Relaxed surfaces of BiCrO3 (Pnma)

Miller indices refer to the conventional cell with roughly a = 5.5 Å, b = 7.8 Å, c = 5.4 Å. A slab's termination, or an adsorbate's site, needn't be the most stable one. Unless it was free, the lattice is the bulk crystal's, which may come from another functional.

A (010) slab (8 Bi, 8 Cr and 24 O atoms), relaxed in r2SCAN with the first 14 atoms held:
40
Lattice="5.4013 0 0 0 5.563 0 0 0 28.3178" pbc="T T F"
Cr 0 0 11.422
Cr 2.701 2.781 11.422
O 1.086 1.646 11.747
O 1.615 4.428 11.747
Bi 2.658 0.268 13.355
O 3.17 2.653 13.355
Bi 0.042 3.049 13.355
O 4.932 5.435 13.355
O 1.086 1.646 14.963
O 1.615 4.428 14.963
Cr 0 0 15.288
Cr 2.701 2.781 15.288
O 3.786 1.135 15.614
O 4.316 3.917 15.614
O 1.133 1.619 7.479
O 1.568 4.401 7.479
Cr 2.637 2.777 7.651
Cr 0.064 5.558 7.651
O 3.898 1.263 7.862
O 4.205 4.045 7.862
Bi 5.374 2.575 9.225
Bi 2.728 5.356 9.225
O 0.351 0.137 9.513
O 2.35 2.919 9.513
O 3.718 1.062 11.304
O 4.384 3.843 11.305
Bi 0.012 2.484 17.037
Bi 2.689 5.265 17.037
O 0.449 0.116 17.261
O 2.251 2.897 17.261
O 3.653 0.973 19.029
O 4.449 3.754 19.029
Cr 2.699 2.763 19.201
Cr 0.001 5.544 19.201
O 1.07 1.631 19.606
O 1.63 4.413 19.605
Bi 2.76 0.349 20.979
Bi 5.342 3.13 20.979
O 3.214 2.568 21.097
O 4.887 5.349 21.097

A (001) slab (8 Bi, 8 Cr and 24 O atoms), relaxed in r2SCAN:
40
Lattice="5.563 0 0 0 7.7328 0 0 0 24.7334" pbc="T T F"
O 4.483 0.269 7.508
O 4.483 3.597 7.508
Bi 5.463 5.799 7.862
O 3.288 5.799 8.139
Bi 0.157 1.932 8.156
Cr 2.942 3.889 8.509
Cr 2.942 7.71 8.509
O 2.649 1.933 8.815
O 1.027 4.326 9.307
O 1.027 7.274 9.307
O 3.775 4.086 10.147
O 3.776 7.514 10.147
O 5.449 1.933 10.351
Cr 5.521 3.882 10.98
Bi 2.398 5.799 10.998
Cr 5.521 7.717 10.98
Bi 3.014 1.933 11.087
O 0.048 5.8 11.498
O 1.615 0.328 12.068
O 1.616 3.54 12.067
O 4.397 0.326 12.666
O 4.397 3.539 12.665
O 2.829 5.8 13.235
Bi 0.233 1.934 13.646
Bi 5.179 5.8 13.736
Cr 2.74 3.882 13.754
Cr 2.739 7.717 13.754
O 2.667 1.933 14.383
O 0.994 4.085 14.586
O 0.994 7.513 14.587
O 3.808 4.325 15.427
O 3.808 7.273 15.426
O 5.43 1.933 15.918
Cr 0.16 3.89 16.224
Cr 0.16 7.71 16.225
Bi 2.938 1.934 16.578
O 0.506 5.8 16.595
Bi 2.682 5.8 16.871
O 1.702 0.27 17.226
O 1.702 3.597 17.226

A (101) slab (12 Bi, 12 Cr and 36 O atoms), relaxed in r2SCAN with the first 26 atoms held:
60
Lattice="7.7328 0 0 0 7.7537 0 0 0 26.1093" pbc="T T F"
Bi 5.8 5.865 10.961
O 4.192 0.196 11.129
O 7.407 0.196 11.129
O 0.325 3.338 11.105
O 3.541 3.338 11.105
Bi 1.933 1.604 11.334
Bi 1.933 5.422 11.273
O 1.933 7.29 12.629
O 4.192 5.586 12.687
O 7.407 5.586 12.687
O 5.8 3.23 12.807
Cr 0 3.648 13.055
Cr 3.866 3.648 13.055
Cr 0 7.525 13.055
Cr 3.866 7.525 13.055
O 1.933 4.067 13.302
O 0.325 1.711 13.422
O 3.541 1.711 13.422
O 5.8 0.006 13.48
Bi 5.8 1.874 14.836
Bi 5.8 5.692 14.775
O 4.192 3.959 15.004
O 7.407 3.959 15.004
O 0.325 7.1 14.98
O 3.541 7.1 14.98
Bi 1.933 1.431 15.148
O 0.554 7.447 7.306
O 3.315 7.444 7.306
Bi 1.938 1.469 7.509
Bi 1.933 5.812 7.539
O 4.115 1.848 8.817
O 7.48 1.849 8.822
O 1.933 3.445 8.803
O 5.8 7.289 9.116
Cr 3.929 7.652 9.136
Cr 7.671 7.653 9.135
Cr 0.021 3.67 9.276
Cr 3.845 3.67 9.276
O 0.445 5.673 9.332
O 3.423 5.673 9.333
O 1.933 0.384 9.414
O 5.799 4.008 9.542
Bi 5.801 1.813 10.712
Bi 1.932 5.483 15.397
O 1.933 3.288 16.567
O 5.799 6.913 16.695
O 4.31 1.624 16.776
O 7.288 1.623 16.778
Cr 3.887 3.627 16.833
Cr 7.712 3.627 16.833
O 1.933 0.007 16.993
Cr 0.062 7.397 16.974
Cr 3.804 7.398 16.973
O 5.8 3.851 17.307
O 0.253 5.448 17.287
O 3.617 5.448 17.292
Bi 5.8 1.484 18.571
Bi 5.795 5.828 18.601
O 4.418 7.606 18.803
O 7.178 7.603 18.804

A (101) slab (36 Bi, 36 Cr and 108 O atoms), relaxed in r2SCAN with the first 78 atoms held:
180
Lattice="7.7537 0 0 0 23.1983 0 0 0 26.1463" pbc="T T F"
Bi 5.692 1.933 11.105
Bi 5.692 9.666 11.105
Bi 5.692 17.399 11.105
Bi 1.874 1.933 11.166
Bi 1.874 9.666 11.166
Bi 1.874 17.399 11.166
O 3.959 0.325 11.334
O 3.959 3.541 11.334
O 7.1 4.192 11.31
O 7.1 7.407 11.31
O 3.959 8.058 11.334
O 3.959 11.274 11.334
O 7.1 11.925 11.31
O 7.1 15.14 11.31
O 3.959 15.791 11.334
O 3.959 19.006 11.334
O 7.1 19.657 11.31
O 7.1 22.873 11.31
Bi 1.431 5.8 11.478
Bi 5.367 5.8 11.539
Bi 1.431 13.532 11.478
Bi 5.367 13.532 11.539
Bi 1.431 21.265 11.478
Bi 5.367 21.265 11.539
O 3.299 5.8 12.834
O 3.299 13.532 12.834
O 3.299 21.265 12.834
O 1.594 0.325 12.892
O 1.594 3.541 12.892
O 1.594 8.058 12.892
O 1.594 11.274 12.892
O 1.594 15.791 12.892
O 1.594 19.006 12.892
O 6.992 1.933 13.012
O 6.992 9.666 13.012
O 6.992 17.399 13.012
Cr 3.534 0 13.26
Cr 7.411 0 13.26
Cr 3.534 3.866 13.26
Cr 7.411 3.866 13.26
Cr 3.534 7.733 13.26
Cr 7.411 7.733 13.26
Cr 3.534 11.599 13.26
Cr 7.411 11.599 13.26
Cr 3.534 15.466 13.26
Cr 7.411 15.466 13.26
Cr 3.534 19.332 13.26
Cr 7.411 19.332 13.26
O 0.076 5.8 13.507
O 0.076 13.532 13.507
O 0.076 21.265 13.507
O 5.473 4.192 13.627
O 5.473 7.407 13.627
O 5.473 11.925 13.627
O 5.473 15.14 13.627
O 5.473 19.657 13.627
O 5.473 22.873 13.627
O 3.769 1.933 13.685
O 3.769 9.666 13.685
O 3.769 17.399 13.685
Bi 1.701 1.933 14.98
Bi 5.637 1.933 15.041
Bi 1.701 9.666 14.98
Bi 5.637 9.666 15.041
Bi 1.701 17.399 14.98
Bi 5.637 17.399 15.041
O 7.721 0.325 15.209
O 7.721 3.541 15.209
O 3.109 4.192 15.185
O 3.109 7.407 15.185
O 7.721 8.058 15.209
O 7.721 11.274 15.209
O 3.109 11.925 15.185
O 3.109 15.14 15.185
O 7.721 15.791 15.209
O 7.721 19.006 15.209
O 3.109 19.657 15.185
O 3.109 22.873 15.185
Bi 1.966 17.221 7.142
Bi 1.765 9.553 7.176
Bi 6.219 1.985 7.35
O 3.18 15.254 7.438
Bi 6.163 17.427 7.393
O 3.475 22.743 7.444
O 0.01 0.327 7.467
O 7.692 3.461 7.477
O 3.61 4.398 7.46
Bi 1.76 5.49 7.499
O 0.479 11.264 7.54
O 3.404 12.075 7.49
O 0.185 15.997 7.511
O 0.192 18.693 7.546
O 3.434 19.748 7.461
Bi 4.994 21.219 7.51
Bi 1.377 21.818 7.527
O 3.217 7.19 7.583
O 0.409 8.07 7.577
Bi 5.324 6.122 7.695
Bi 5.379 13.19 7.689
Bi 1.633 13.361 7.696
O 5.541 7.958 8.945
O 5.6 11.406 8.89
O 7.266 13.53 8.919
O 5.625 15.932 8.92
O 5.627 18.881 8.938
O 7.33 21.243 8.888
O 5.604 0.481 9.024
O 7.22 5.803 8.952
O 3.03 9.677 9.029
O 3.061 17.411 8.991
O 5.611 3.336 9.063
Cr 3.665 0.109 9.328
O 3.191 1.943 9.253
Cr 3.69 3.802 9.306
Cr 7.511 3.885 9.337
Cr 3.645 11.557 9.346
Cr 7.54 11.561 9.35
Cr 3.625 15.499 9.292
Cr 3.605 19.324 9.34
Cr 7.472 0.005 9.391
Cr 3.591 7.732 9.397
Cr 7.537 7.74 9.354
Cr 7.551 15.461 9.393
Cr 7.594 19.338 9.384
O 1.74 4.43 9.471
O 4.212 13.592 9.466
O 4.24 21.249 9.521
O 1.721 22.738 9.502
O 4.223 5.778 9.592
O 1.755 12.091 9.651
O 1.724 15.02 9.673
O 1.737 19.627 9.831
O 0.006 1.928 9.875
O 7.741 9.684 9.891
O 0.004 17.373 9.916
O 1.703 7.472 9.955
Bi 1.409 5.749 15.452
Bi 5.266 5.88 15.45
Bi 1.416 13.674 15.592
Bi 5.301 13.673 15.559
Bi 5.284 21.088 15.573
Bi 1.416 21.155 15.624
O 5.386 7.868 16.697
O 5.389 11.378 16.735
O 5.384 15.656 16.698
O 5.381 19.143 16.682
O 7.168 5.812 16.764
O 3.165 17.389 16.758
O 7.144 13.507 16.876
O 7.133 21.279 16.87
Cr 3.444 7.677 17.029
Cr 7.326 7.763 17.032
Cr 7.286 11.595 17.023
Cr 3.5 11.692 17.004
Cr 3.389 15.512 17.027
Cr 3.37 19.274 17.027
Cr 3.329 23.075 17.047
O 5.404 0.261 17.08
O 5.397 3.658 17.14
Cr 7.437 3.845 17.075
Cr 3.335 3.955 17.061
O 3.173 9.659 17.111
Cr 7.394 15.615 17.087
Cr 7.404 19.181 17.083
Cr 7.456 23.185 17.068
O 3.39 1.959 17.181
O 1.498 4.166 17.315
O 3.699 5.824 17.252
O 3.738 13.541 17.253
O 1.512 15.166 17.313
O 1.508 19.614 17.325
O 3.725 21.233 17.255
O 1.508 22.935 17.368
O 7.468 17.395 17.453
O 1.494 7.709 17.577
O 7.439 9.645 17.615
O 1.493 11.622 17.584
O 7.333 1.964 17.651
Bi 5.286 1.913 18.407
Bi 1.567 9.712 18.588
